Na4PBr (I4/mmm)

Na4PBr was derived from Na4BiBr (I4/mmm; itself a randomly generated crystal) by replacing Bi by P.

How was it computed?
We optimised the atoms and lattice with plane-wave PBE in VASP, keeping the symmetry. We then ran r2SCAN (GPAW) on the result. For comparison we relaxed it with the machine-learned potential PET-OMAD-S and revPBE (GPAW).

Computing times, on virtual CPUs of a shared server
Method | k-points | One run
PBE (VASP) | 5×5×5 | not given
revPBE (GPAW) | 5×5×5 | 53 s on 2 CPUs
r2SCAN (GPAW) | 5×5×5 | 1.8 min on 2 CPUs
PET-OMAD-S | n/a | under 1 s on 1 CPU
One run is the wall time to compute the 6-atom cell from scratch, at fixed geometry with those k-points, plus any analysis of its bands, orbitals and charges, which differs between methods.

The formation energy's elemental references include the Br2 molecule and orthorhombic P.

Where are the atoms?
data_Na4PBr
_symmetry_space_group_name_H-M 'I4/mmm'
_symmetry_Int_Tables_number 139
_cell_length_a 6.592
_cell_length_b 6.592
_cell_length_c 7.664
_cell_angle_alpha 90
_cell_angle_beta 90
_cell_angle_gamma 90
loop_
_atom_site_label
_atom_site_fract_x
_atom_site_fract_y
_atom_site_fract_z
Na1 0.25 0.25 0.25
Br1 0 0 0
P1 0 0 0.5

What is known of its stability?
At 0 K, PBE finds it unstable, with imaginary vibration at the zone centre (down to 39i cm⁻¹).

What does the calculation predict?
Property | PBE | PET-OMAD-S | r2SCAN | revPBE
Band gap (eV) | 0.00 | n/a | 0.16 | 0.00
Formation energy (eV/atom) | −0.609 | −0.599 | n/a | n/a
Volume per atom (Å³) | 27.75 | 26.97 | n/a | 29.16
Bulk modulus (GPa) | 19 | 21 | n/a | n/a
Highest TO phonon at Γ (cm⁻¹) | 218 | 225 | n/a | n/a

It has no band gap in PBE.